Relaxed structures from a DFT study of interstitial O at the coherent twin boundary on (111) in Cu (Fm-3m)

They can include metastable forms and reference structures, such as a clean host or a free molecule. Learned potentials proposed many of the starting structures, and made any amorphous part.

A guest at one site (Cu192O), relaxed in r2SCAN:
193
Lattice="7.5852 -4.3793 0 0 8.7586 0 0 0 33.0426" pbc="T T T"
O 1.264 0.73 1.024
Cu 3.812 -0.741 2.074
Cu 6.312 -0.712 2.067
Cu 7.574 1.443 2.067
Cu 5.077 1.458 2.067
Cu 6.302 3.638 2.074
Cu 1.264 3.671 2.074
Cu 3.802 3.667 2.067
Cu 2.539 5.822 2.067
Cu 5.037 5.838 2.067
Cu 7.472 -2.854 2.175
Cu 2.642 1.525 2.175
Cu 1.264 7.897 2.175
Cu 5.065 -1.465 4.147
Cu 5.049 2.915 4.147
Cu 1.264 5.118 4.147
Cu 2.545 -1.468 4.169
Cu 1.264 0.73 4.185
Cu 3.808 0.719 4.169
Cu 6.321 0.73 4.151
Cu 0.002 2.938 4.169
Cu 2.527 2.938 4.169
Cu 7.568 2.911 4.169
Cu 3.793 5.109 4.151
Cu 6.306 5.098 4.169
Cu 3.799 -2.192 6.216
Cu 6.322 -2.191 6.219
Cu 2.532 -0.002 6.227
Cu 5.062 -0.005 6.216
Cu 1.264 2.193 6.227
Cu 3.792 2.189 6.219
Cu 6.315 2.187 6.216
Cu 0.001 4.386 6.216
Cu 2.527 4.386 6.216
Cu 5.052 4.375 6.216
Cu 7.582 4.377 6.227
Cu 1.264 6.57 6.219
Cu 1.264 -0.73 8.285
Cu 3.795 -0.732 8.281
Cu 6.323 -0.73 8.28
Cu 0 1.459 8.285
Cu 2.528 1.459 8.285
Cu 5.056 1.458 8.28
Cu 7.584 1.461 8.28
Cu 3.791 3.65 8.28
Cu 6.319 3.648 8.281
Cu 1.264 3.652 8.281
Cu 2.53 5.84 8.28
Cu 5.057 5.837 8.28
Cu 6.32 -2.19 10.344
Cu 2.529 -0.001 10.345
Cu 5.057 0 10.344
Cu 1.264 2.19 10.345
Cu 3.793 2.19 10.344
Cu 6.322 2.189 10.344
Cu 0 4.379 10.344
Cu 2.529 4.379 10.344
Cu 5.057 4.38 10.344
Cu 7.584 4.378 10.345
Cu 1.264 6.568 10.344
Cu 3.792 6.568 10.344
Cu 6.321 -3.65 12.401
Cu 2.529 -1.461 12.401
Cu 5.057 -1.46 12.401
Cu 1.264 0.73 12.399
Cu 3.793 0.73 12.401
Cu 6.321 0.73 12.401
Cu 0 2.919 12.401
Cu 2.529 2.919 12.401
Cu 5.057 2.919 12.401
Cu 1.264 5.109 12.401
Cu 3.793 5.109 12.401
Cu 0 7.298 12.401
Cu 5.057 -2.92 14.458
Cu 1.264 -0.73 14.457
Cu 3.793 -0.73 14.458
Cu 6.321 -0.73 14.458
Cu 0 1.459 14.457
Cu 2.528 1.459 14.457
Cu 5.057 1.459 14.458
Cu 1.264 3.649 14.458
Cu 3.793 3.649 14.458
Cu 6.321 3.649 14.458
Cu 0 5.839 14.458
Cu 2.528 5.839 14.458
Cu 3.793 -2.19 16.516
Cu 6.321 -2.19 16.515
Cu 0 0 16.515
Cu 2.529 0 16.515
Cu 5.057 -0.001 16.516
Cu 1.264 2.189 16.515
Cu 3.793 2.189 16.515
Cu 6.321 2.189 16.516
Cu 0 4.379 16.516
Cu 2.528 4.379 16.516
Cu 5.057 4.378 16.516
Cu 1.264 6.568 16.515
Cu 6.321 -3.65 18.573
Cu 2.529 -1.461 18.573
Cu 5.057 -1.46 18.574
Cu 1.264 0.73 18.573
Cu 3.793 0.729 18.573
Cu 6.321 0.73 18.572
Cu 0 2.92 18.573
Cu 2.529 2.92 18.573
Cu 5.056 2.919 18.574
Cu 1.264 5.109 18.574
Cu 3.793 5.109 18.572
Cu 0 7.298 18.573
Cu 5.057 -2.92 20.63
Cu 1.264 -0.73 20.631
Cu 3.793 -0.731 20.63
Cu 6.321 -0.73 20.63
Cu 0 1.46 20.631
Cu 2.529 1.46 20.631
Cu 5.057 1.459 20.63
Cu 1.264 3.65 20.63
Cu 3.792 3.649 20.63
Cu 6.32 3.649 20.63
Cu 0 5.839 20.63
Cu 2.529 5.839 20.63
Cu 3.793 -2.19 22.687
Cu 6.32 -2.19 22.687
Cu 2.529 -0.001 22.686
Cu 5.057 -0.001 22.687
Cu 1.264 2.19 22.686
Cu 3.793 2.19 22.687
Cu 6.321 2.189 22.687
Cu 0 4.379 22.687
Cu 2.528 4.379 22.687
Cu 5.057 4.379 22.687
Cu 1.264 6.568 22.687
Cu -0.001 8.758 22.686
Cu 6.32 -3.649 24.748
Cu 7.584 -1.46 24.748
Cu 1.264 0.73 24.747
Cu 3.793 0.73 24.748
Cu 6.321 0.73 24.749
Cu 2.529 2.92 24.748
Cu 3.793 5.109 24.749
Cu 0 7.298 24.748
Cu 2.528 7.298 24.748
Cu 5.055 -1.459 24.752
Cu 5.058 2.92 24.752
Cu 1.264 5.107 24.752
Cu 6.318 -2.188 26.812
Cu 0.001 0 26.808
Cu 2.528 0 26.808
Cu 5.056 0.002 26.813
Cu 7.584 -0.002 26.813
Cu 1.264 2.189 26.808
Cu 3.795 2.191 26.812
Cu 6.323 2.189 26.813
Cu 2.53 4.377 26.813
Cu 5.057 4.381 26.813
Cu 1.264 6.566 26.812
Cu 3.791 6.568 26.813
Cu 5.052 -2.915 28.872
Cu 7.582 -2.918 28.861
Cu 3.792 -0.73 28.869
Cu 6.315 -0.728 28.872
Cu 2.532 1.461 28.861
Cu 5.062 1.464 28.872
Cu 1.264 3.648 28.869
Cu 6.322 3.65 28.869
Cu 3.799 3.651 28.872
Cu 0.001 5.832 28.872
Cu 2.527 5.832 28.872
Cu 1.264 8.024 28.861
Cu 6.306 -3.639 30.919
Cu 5.049 -1.456 30.942
Cu 7.568 -1.452 30.919
Cu 1.264 0.73 30.903
Cu 3.808 0.74 30.919
Cu 6.321 0.73 30.938
Cu 2.545 2.927 30.919
Cu 5.065 2.924 30.942
Cu 1.264 5.1 30.942
Cu 3.793 5.109 30.938
Cu 0.002 7.28 30.919
Cu 2.527 7.28 30.919
Cu 2.641 -0.065 32.913
Cu 1.264 2.319 32.913
Cu 7.473 4.314 32.913
Cu 6.302 -2.179 33.015
Cu 5.076 0.001 33.021
Cu 7.574 0.016 33.021
Cu 3.812 2.2 33.015
Cu 6.312 2.172 33.021
Cu 2.539 4.395 33.021
Cu 5.037 4.38 33.021
Cu 1.264 6.547 33.015
Cu 3.801 6.551 33.021

A guest at one site (Cu192O), relaxed in r2SCAN:
193
Lattice="7.5852 -4.3793 0 0 8.7586 0 0 0 33.0426" pbc="T T T"
O 2.528 1.459 0.567
Cu 5.057 -2.92 2.075
Cu 7.558 -2.918 2.088
Cu 3.805 -0.755 2.088
Cu 6.316 -0.727 2.065
Cu 5.084 1.461 2.088
Cu 1.249 3.672 2.088
Cu 3.808 3.672 2.088
Cu 6.326 3.652 2.065
Cu 0 5.839 2.075
Cu 2.528 5.833 2.065
Cu 1.252 8.004 2.088
Cu 2.528 1.459 2.411
Cu 2.528 -1.448 4.146
Cu 0.01 2.913 4.146
Cu 5.047 2.913 4.146
Cu 5.071 -1.467 4.15
Cu 1.223 0.706 4.232
Cu 3.834 0.706 4.232
Cu 6.334 0.72 4.15
Cu 7.571 2.913 4.15
Cu 2.528 2.967 4.232
Cu 1.266 5.125 4.15
Cu 3.791 5.125 4.15
Cu 6.308 5.1 4.15
Cu 3.795 -2.18 6.212
Cu 6.328 -2.197 6.212
Cu 2.528 -0.004 6.247
Cu 5.076 -0.011 6.238
Cu 1.261 2.191 6.247
Cu 3.796 2.191 6.247
Cu 6.314 2.182 6.212
Cu 0.01 4.376 6.212
Cu 2.528 4.401 6.238
Cu 5.047 4.376 6.212
Cu 7.567 4.368 6.238
Cu 1.262 6.578 6.212
Cu 5.057 -2.92 8.277
Cu 7.583 -2.924 8.291
Cu 3.797 -0.731 8.291
Cu 6.33 -0.735 8.286
Cu 2.528 1.459 8.297
Cu 5.06 1.456 8.291
Cu 6.312 3.644 8.286
Cu 1.266 3.653 8.291
Cu 3.791 3.653 8.291
Cu 0 5.839 8.277
Cu 2.528 5.849 8.286
Cu 1.26 8.028 8.291
Cu 3.794 -2.19 10.348
Cu 6.32 -2.191 10.348
Cu 5.059 -0.002 10.349
Cu 6.322 2.188 10.348
Cu 0.001 4.38 10.348
Cu 2.528 4.382 10.349
Cu 5.056 4.38 10.348
Cu 7.583 4.378 10.349
Cu 1.263 6.568 10.348
Cu 2.528 -0.002 10.35
Cu 1.262 2.19 10.35
Cu 3.795 2.19 10.35
Cu 6.321 -3.65 12.404
Cu 5.057 -1.46 12.404
Cu 7.584 -1.459 12.404
Cu 1.263 0.729 12.403
Cu 3.794 0.729 12.403
Cu 6.321 0.729 12.404
Cu 2.528 2.92 12.403
Cu 5.058 2.92 12.404
Cu 1.264 5.109 12.404
Cu 3.793 5.109 12.404
Cu 0 7.298 12.404
Cu 2.528 7.297 12.404
Cu 5.057 -2.92 14.461
Cu 1.264 -0.73 14.459
Cu 3.793 -0.73 14.459
Cu 6.321 -0.73 14.461
Cu 0 1.459 14.459
Cu 2.528 1.459 14.458
Cu 5.057 1.459 14.459
Cu 1.264 3.649 14.459
Cu 3.793 3.649 14.459
Cu 6.321 3.649 14.461
Cu 0 5.839 14.461
Cu 2.528 5.839 14.461
Cu 3.793 -2.19 16.516
Cu 6.322 -2.19 16.516
Cu 0 -0.001 16.516
Cu 2.528 0 16.516
Cu 5.057 -0.001 16.516
Cu 1.264 2.189 16.516
Cu 3.793 2.189 16.516
Cu 6.321 2.189 16.516
Cu 0 4.379 16.516
Cu 2.528 4.38 16.516
Cu 5.057 4.379 16.516
Cu 1.264 6.569 16.516
Cu 2.528 -1.461 18.573
Cu 5.058 -1.46 18.572
Cu 1.264 0.729 18.572
Cu 3.793 0.729 18.572
Cu 6.321 0.729 18.572
Cu 0 2.92 18.573
Cu 2.528 2.92 18.572
Cu 5.057 2.92 18.573
Cu 7.584 2.919 18.572
Cu 1.265 5.11 18.572
Cu 3.792 5.11 18.572
Cu 6.321 5.108 18.572
Cu 5.057 -2.92 20.628
Cu 7.584 -2.92 20.628
Cu 3.794 -0.731 20.628
Cu 6.322 -0.731 20.629
Cu 2.528 1.459 20.628
Cu 5.058 1.459 20.628
Cu 6.32 3.649 20.629
Cu 1.264 3.65 20.628
Cu 3.793 3.65 20.628
Cu 0 5.839 20.628
Cu 2.528 5.839 20.629
Cu 1.263 8.028 20.628
Cu 6.32 -2.19 22.684
Cu 2.528 -0.001 22.681
Cu 5.058 -0.001 22.684
Cu 1.263 2.19 22.681
Cu 3.794 2.19 22.681
Cu 6.322 2.19 22.684
Cu -0.001 4.379 22.684
Cu 2.528 4.38 22.684
Cu 5.057 4.379 22.684
Cu 1.264 6.568 22.684
Cu 3.793 6.568 22.684
Cu -0.001 8.758 22.684
Cu 6.322 -3.649 24.746
Cu 5.056 -1.46 24.746
Cu 7.583 -1.459 24.746
Cu 1.265 0.73 24.74
Cu 3.792 0.73 24.74
Cu 6.32 0.731 24.746
Cu 2.528 2.918 24.74
Cu 5.059 2.921 24.746
Cu 1.264 5.108 24.746
Cu 3.793 5.108 24.746
Cu 0.001 7.299 24.746
Cu 2.528 7.296 24.746
Cu 6.317 -2.188 26.809
Cu 0.004 0.002 26.802
Cu 2.528 -0.001 26.799
Cu 5.053 0.002 26.802
Cu 7.582 0.002 26.809
Cu 1.264 2.189 26.799
Cu 3.793 2.189 26.799
Cu 6.325 2.191 26.809
Cu 2.528 4.374 26.802
Cu 5.06 4.381 26.809
Cu 1.264 6.564 26.809
Cu 3.793 6.564 26.809
Cu 5.057 -2.92 28.882
Cu 7.582 -2.913 28.854
Cu 3.788 -0.736 28.854
Cu 6.302 -0.719 28.861
Cu 2.528 1.459 28.854
Cu 5.06 1.466 28.854
Cu 1.257 3.648 28.854
Cu 3.8 3.648 28.854
Cu 6.34 3.66 28.861
Cu 0 5.839 28.882
Cu 2.528 5.817 28.861
Cu 1.269 8.022 28.854
Cu 6.338 -3.63 30.942
Cu 5.031 -1.456 30.942
Cu 7.537 -1.432 30.883
Cu 1.256 0.725 30.895
Cu 3.801 0.725 30.895
Cu 6.305 0.749 30.942
Cu 2.528 2.929 30.895
Cu 5.106 2.947 30.883
Cu 1.255 5.085 30.942
Cu 3.802 5.085 30.942
Cu 2.528 7.242 30.883
Cu 0.026 7.303 30.942
Cu 2.528 -0.252 32.901
Cu 1.046 2.315 32.901
Cu 4.011 2.315 32.901
Cu 6.266 -2.172 33.024
Cu 5.059 -0.001 33.016
Cu 7.542 0.039 33.024
Cu 6.376 2.207 33.024
Cu 2.528 4.381 33.016
Cu 5.1 4.418 33.024
Cu 7.583 4.378 33.016
Cu 1.252 6.512 33.024
Cu 3.805 6.512 33.024
